Relaxed surfaces of CoV2F9 (P-3m1)

Miller indices refer to the conventional cell with roughly a = 5.5 Å, c = 6.8 Å. A slab's termination, or an adsorbate's site, needn't be the most stable one. Unless it was free, the lattice is the bulk crystal's, which may come from another functional.

A (01-11) slab (8 Co, 72 F and 16 V atoms), relaxed in r2SCAN with the first 42 atoms held:
96
Lattice="8.5427 0 0 3.4978 10.3579 0 0 0 29.9463" pbc="T T F"
F 4.171 0.034 13.05
Co 8.442 0.034 13.05
F 1.684 0.909 13.025
F 5.045 2.623 13.05
F 2.537 3.435 13.025
V 6.767 3.484 13.034
F 5.92 5.213 13.05
Co 10.191 5.213 13.05
F 3.433 6.088 13.025
F 6.794 7.802 13.05
F 4.286 8.614 13.025
V 8.516 8.663 13.034
V 3.323 1.762 13.065
F 7.553 1.812 13.075
F 8.406 4.338 13.075
V 5.072 6.941 13.065
F 9.302 6.991 13.075
F 10.155 9.517 13.075
F 3.331 1.76 14.915
F 5.08 6.939 14.915
F 8.407 0.046 15.032
F 6.744 3.492 14.973
F 10.156 5.225 15.032
F 8.493 8.671 14.973
V 8.415 0.043 16.881
F 1.512 0.896 16.922
Co 3.297 1.772 16.896
F 7.568 1.772 16.896
F 5.082 2.647 16.871
F 2.408 3.55 16.922
V 6.721 3.5 16.912
F 8.442 4.361 16.896
F 5.934 5.172 16.871
V 10.164 5.222 16.881
F 3.261 6.075 16.922
Co 5.046 6.95 16.896
F 9.317 6.95 16.896
F 6.83 7.826 16.871
F 4.157 8.729 16.922
V 8.469 8.679 16.912
F 10.191 9.54 16.896
F 7.683 10.351 16.871
F 3.134 1.813 7.488
F 4.913 7.036 7.468
F 3.793 10.348 7.497
F 8.602 4.343 8.798
F 9.429 6.902 8.798
F 10.335 9.543 9.017
F 4.187 0.052 9.138
F 7.663 1.735 9.063
F 5.072 2.585 9.144
F 5.954 5.231 9.053
V 8.499 0.053 9.184
V 3.396 1.768 9.196
Co 6.85 3.514 9.234
V 10.203 5.237 9.239
V 5.137 6.947 9.183
F 6.825 7.75 9.157
Co 8.595 8.659 9.234
F 2.568 3.559 9.319
F 3.378 6.091 9.333
F 4.308 8.693 9.414
F 1.645 0.958 9.472
F 8.332 0.068 11.021
F 3.448 1.765 11.101
F 9.938 5.312 11.078
F 5.176 6.87 11.088
F 6.741 3.52 11.183
F 8.523 8.623 11.183
F 8.291 0.041 18.845
F 6.714 3.541 18.763
F 8.495 8.643 18.764
F 3.407 1.737 18.925
F 10.061 5.293 18.859
F 5.299 6.851 18.868
F 1.551 0.848 20.474
F 2.386 3.47 20.532
F 3.316 6.072 20.613
F 4.126 8.604 20.628
Co 6.641 3.504 20.712
V 5.033 6.926 20.707
Co 8.386 8.649 20.713
V 8.343 0.037 20.75
V 3.24 1.753 20.762
F 7.551 1.754 20.808
F 8.412 4.413 20.789
V 10.099 5.216 20.763
F 10.165 9.579 20.802
F 4.075 0.071 20.883
F 4.902 2.621 20.93
F 9.282 6.932 20.894
F 5.808 5.261 21.148
F 6.635 7.821 21.148
F 2.901 1.816 22.449
F 1.781 5.127 22.478
F 3.56 10.35 22.458

A (01-11) slab (8 Co, 72 F and 16 V atoms), relaxed in r2SCAN with the first 42 atoms held:
96
Lattice="8.5427 0 0 3.4978 10.3579 0 0 0 30.0633" pbc="T T F"
F 4.171 0.034 13.108
Co 8.442 0.034 13.108
F 1.684 0.909 13.083
V 3.323 1.762 13.124
F 7.553 1.812 13.134
F 5.045 2.623 13.108
F 2.537 3.435 13.083
V 6.767 3.484 13.093
F 8.406 4.338 13.134
F 5.92 5.213 13.108
Co 10.191 5.213 13.108
F 3.433 6.088 13.083
V 5.072 6.941 13.124
F 9.302 6.991 13.134
F 6.794 7.802 13.108
F 4.286 8.614 13.083
V 8.516 8.663 13.093
F 10.155 9.517 13.134
F 3.331 1.76 14.973
F 6.744 3.492 15.032
F 5.08 6.939 14.973
F 8.493 8.671 15.032
F 8.407 0.046 15.09
F 10.156 5.225 15.09
V 8.415 0.043 16.94
F 5.082 2.647 16.93
F 5.934 5.172 16.93
V 10.164 5.222 16.94
F 6.83 7.826 16.93
F 7.683 10.351 16.93
F 1.512 0.896 16.98
Co 3.297 1.772 16.955
F 7.568 1.772 16.955
F 2.408 3.55 16.98
V 6.721 3.5 16.97
F 8.442 4.361 16.955
F 3.261 6.075 16.98
Co 5.046 6.95 16.955
F 9.317 6.95 16.955
F 4.157 8.729 16.98
V 8.469 8.679 16.97
F 10.191 9.54 16.955
F 8.492 8.682 7.444
F 3.264 1.804 7.519
F 1.866 5.091 7.523
F 7.671 1.7 8.896
F 5.875 5.216 8.994
F 4.281 8.647 9.12
V 3.383 1.748 9.237
F 5.058 2.6 9.217
F 8.54 4.323 9.155
V 10.197 5.197 9.231
F 6.738 7.736 9.207
Co 8.539 8.658 9.207
F 10.351 9.529 9.16
V 8.46 0.043 9.296
F 1.642 0.847 9.272
Co 6.815 3.444 9.295
F 3.377 6.125 9.296
F 9.358 6.825 9.27
V 5.121 6.895 9.317
F 4.191 0.106 9.372
F 2.528 3.468 9.416
F 10.206 5.188 11.078
F 8.398 0.108 11.15
F 3.365 1.763 11.165
F 6.754 3.494 11.227
F 5.15 6.884 11.213
F 8.52 8.645 11.161
F 8.483 8.67 18.836
F 8.374 0.042 18.898
F 3.341 1.697 18.913
F 6.717 3.518 18.902
F 10.087 5.279 18.85
F 5.03 6.975 18.985
F 4.166 8.695 20.647
F 7.548 1.699 20.691
V 10.116 5.268 20.746
V 8.356 0.057 20.827
F 1.554 0.958 20.791
V 3.279 1.763 20.767
F 5.879 5.339 20.793
F 3.317 6.038 20.767
V 5.04 6.966 20.832
Co 8.421 8.719 20.769
F 10.178 9.563 20.846
F 4.885 2.634 20.903
F 2.413 3.516 20.943
Co 6.698 3.505 20.857
F 8.499 4.427 20.856
F 6.697 7.841 20.908
F 9.362 6.947 21.07
F 4.067 0.105 21.167
F 8.475 0.001 22.545
F 4.828 7.072 22.541
F 6.745 3.481 22.619

A (01-12) slab (8 Co, 72 F and 16 V atoms), relaxed in r2SCAN with the first 36 atoms held:
96
Lattice="10.8361 0 0 -0.0349 11.5792 0 0 0 25.4104" pbc="T T F"
F 1.279 5.204 10.856
F 4.05 5.192 10.867
F 6.697 5.204 10.856
F 9.468 5.192 10.867
Co 2.661 3.862 11.349
Co 8.079 3.862 11.349
F 2.643 9.652 11.349
F 8.061 9.652 11.349
F 1.272 2.533 11.83
F 4.043 2.521 11.842
F 6.69 2.533 11.83
F 9.461 2.521 11.842
V 5.373 1.302 12.244
V 10.791 1.302 12.244
F 5.352 7.088 12.179
F 10.77 7.088 12.179
F 1.299 0.004 12.705
F 4.008 0.004 12.705
F 6.717 0.004 12.705
F 9.426 0.004 12.705
F 2.63 4.5 13.232
F 8.048 4.5 13.232
V 2.609 10.285 13.167
V 8.027 10.285 13.167
F 1.292 9.055 13.58
F 3.939 9.066 13.568
F 6.71 9.055 13.58
F 9.357 9.066 13.568
F 5.339 1.935 14.062
F 10.757 1.935 14.062
Co 5.321 7.725 14.062
Co 10.739 7.725 14.062
F 3.932 6.395 14.543
F 9.35 6.395 14.543
F 1.285 6.383 14.555
F 6.703 6.383 14.555
F 2.92 3.186 6.435
F 8.338 3.186 6.435
F 1.034 1.313 7.84
F 6.452 1.313 7.84
F 3.827 0.754 7.87
F 9.245 0.754 7.87
V 2.661 2.207 7.854
V 8.079 2.207 7.854
F 2.552 8.27 7.973
F 7.97 8.27 7.973
Co 5.335 11.432 8.711
Co 10.753 11.432 8.711
F -0.003 6.088 8.768
F 5.415 6.088 8.768
F 1.577 10.454 9.027
F 6.995 10.454 9.027
F 4.209 9.937 9.203
F 9.627 9.937 9.203
F 2.75 3.151 9.427
F 8.168 3.151 9.427
V 2.643 8.964 9.547
V 8.061 8.964 9.547
F 1.103 7.963 10.117
F 6.522 7.963 10.117
F 3.798 7.574 10.182
F 9.216 7.574 10.182
F 5.38 0.729 10.441
F 10.798 0.729 10.441
V 5.335 6.436 10.453
V 10.753 6.436 10.453
V 2.594 5.153 14.956
V 8.012 5.153 14.956
F 2.613 10.843 14.968
F 8.031 10.843 14.968
F 1.061 3.983 15.187
F 6.479 3.983 15.187
F 3.795 3.664 15.323
F 9.213 3.664 15.323
V 5.333 2.62 15.858
V 10.751 2.62 15.858
F 5.361 8.422 15.994
F 10.779 8.422 15.994
F 1.497 1.648 16.227
F 6.915 1.648 16.227
F 4.272 1.138 16.344
F 9.69 1.138 16.344
F 2.612 5.503 16.642
F 8.03 5.503 16.642
Co 2.603 0.147 16.697
Co 8.021 0.147 16.697
F 5.273 3.301 17.44
F 10.691 3.301 17.44
F 1.024 10.816 17.527
F 6.442 10.816 17.527
V 5.268 9.371 17.565
V 10.686 9.371 17.565
F 3.657 10.296 17.588
F 9.075 10.296 17.588
F 0.097 8.398 18.991
F 5.515 8.398 18.991

A (02-21) slab (10 Co, 90 F and 20 V atoms), relaxed in r2SCAN with the first 54 atoms held:
120
Lattice="10.8361 0 0 -2.6336 14.1462 0 0 0 27.8822" pbc="T T F"
F -0.017 4.736 11.721
F 5.401 4.736 11.721
F -1.334 11.809 11.721
F 1.375 11.809 11.721
F 4.084 11.809 11.721
F 6.793 11.809 11.721
V 2.739 13.136 12.09
V 8.157 13.136 12.09
F 1.272 0.234 12.46
F 4.043 0.218 12.463
F 6.69 0.234 12.46
F 9.461 0.218 12.463
F 2.692 7.311 12.517
F 8.11 7.311 12.517
Co 2.661 1.599 12.831
Co 8.079 1.599 12.831
F -0.004 10.033 13.145
F 5.414 10.033 13.145
F 1.279 2.98 13.199
F 4.05 2.963 13.202
F 6.697 2.98 13.199
F 9.468 2.963 13.202
V -0.051 4.208 13.572
V 5.367 4.208 13.572
F 1.313 5.535 13.941
F 4.022 5.535 13.941
F 6.731 5.535 13.941
F 9.44 5.535 13.941
F 2.705 12.608 13.941
F 8.123 12.608 13.941
V 2.677 6.862 14.31
V 8.095 6.862 14.31
F 2.63 1.037 14.738
F 8.048 1.037 14.738
F -1.424 8.107 14.68
F 1.347 8.09 14.683
F 3.994 8.107 14.68
F 6.765 8.09 14.683
Co -0.035 9.471 15.051
Co 5.383 9.471 15.051
F -0.066 3.76 15.365
F 5.352 3.76 15.365
F 1.354 10.836 15.422
F 6.772 10.836 15.422
F -1.417 10.852 15.42
F 4.001 10.852 15.42
V 2.671 12.08 15.792
V 8.089 12.08 15.792
F 2.643 6.335 16.161
F 8.061 6.335 16.161
F -1.383 13.408 16.161
F 1.326 13.408 16.161
F 4.035 13.408 16.161
F 6.744 13.408 16.161
F 8.032 3.886 7.571
F 3.124 2.373 7.725
F -0.025 5.618 8.154
F 5.641 5.659 8.222
F 8.961 1.543 8.288
F 6.504 2.015 9.026
V 7.941 2.957 9.005
F 1.021 1.949 9.203
V 2.686 2.894 9.306
F 9.721 3.709 9.559
F 4.331 3.844 9.551
F 1.714 4.411 9.671
F -0.005 11.018 9.677
Co 10.17 1.359 9.816
V -0.051 5.389 9.873
V 5.44 5.402 9.919
F 7.097 4.356 9.953
F 3.863 6.419 10.103
F 9.214 6.409 10.139
F 8.019 13.721 10.24
F 1.031 6.849 10.296
F 6.442 6.906 10.403
F 2.746 13.519 10.405
F 6.827 9.476 10.615
Co 2.707 7.885 10.671
Co 8.104 7.945 10.685
F 4.15 9.273 10.656
F 8.477 1.981 10.752
F 2.954 2.011 10.858
F -1.241 9.16 10.961
F 1.453 9.338 11.028
V 0.035 10.505 11.326
V 5.422 10.485 11.341
V 8.04 0.585 16.541
V 2.59 0.565 16.556
F 1.173 1.732 16.854
F 3.867 1.911 16.921
F -0.328 9.06 17.024
F 4.984 9.09 17.13
F 9.311 1.798 17.226
Co 5.358 3.125 17.197
Co -0.082 3.186 17.211
F 6.635 1.594 17.267
F 7.019 4.164 17.48
F 8.082 11.697 17.477
F 1.595 4.221 17.586
F 2.809 11.496 17.642
F 4.248 4.662 17.743
F 9.599 4.652 17.779
F 6.365 6.714 17.929
V 2.677 5.681 18.009
V 8.022 5.669 17.963
Co 3.292 9.712 18.066
F 2.63 0.052 18.205
F 0.912 6.659 18.212
F 9.131 7.227 18.332
F 3.74 7.361 18.323
V -0.06 8.177 18.576
F 1.605 9.122 18.679
V 5.521 8.113 18.877
F 6.958 9.055 18.856
F 4.501 9.528 19.594
F 7.821 5.411 19.66
F 2.651 5.453 19.728
F -0.498 8.697 20.157
F 5.43 7.185 20.311
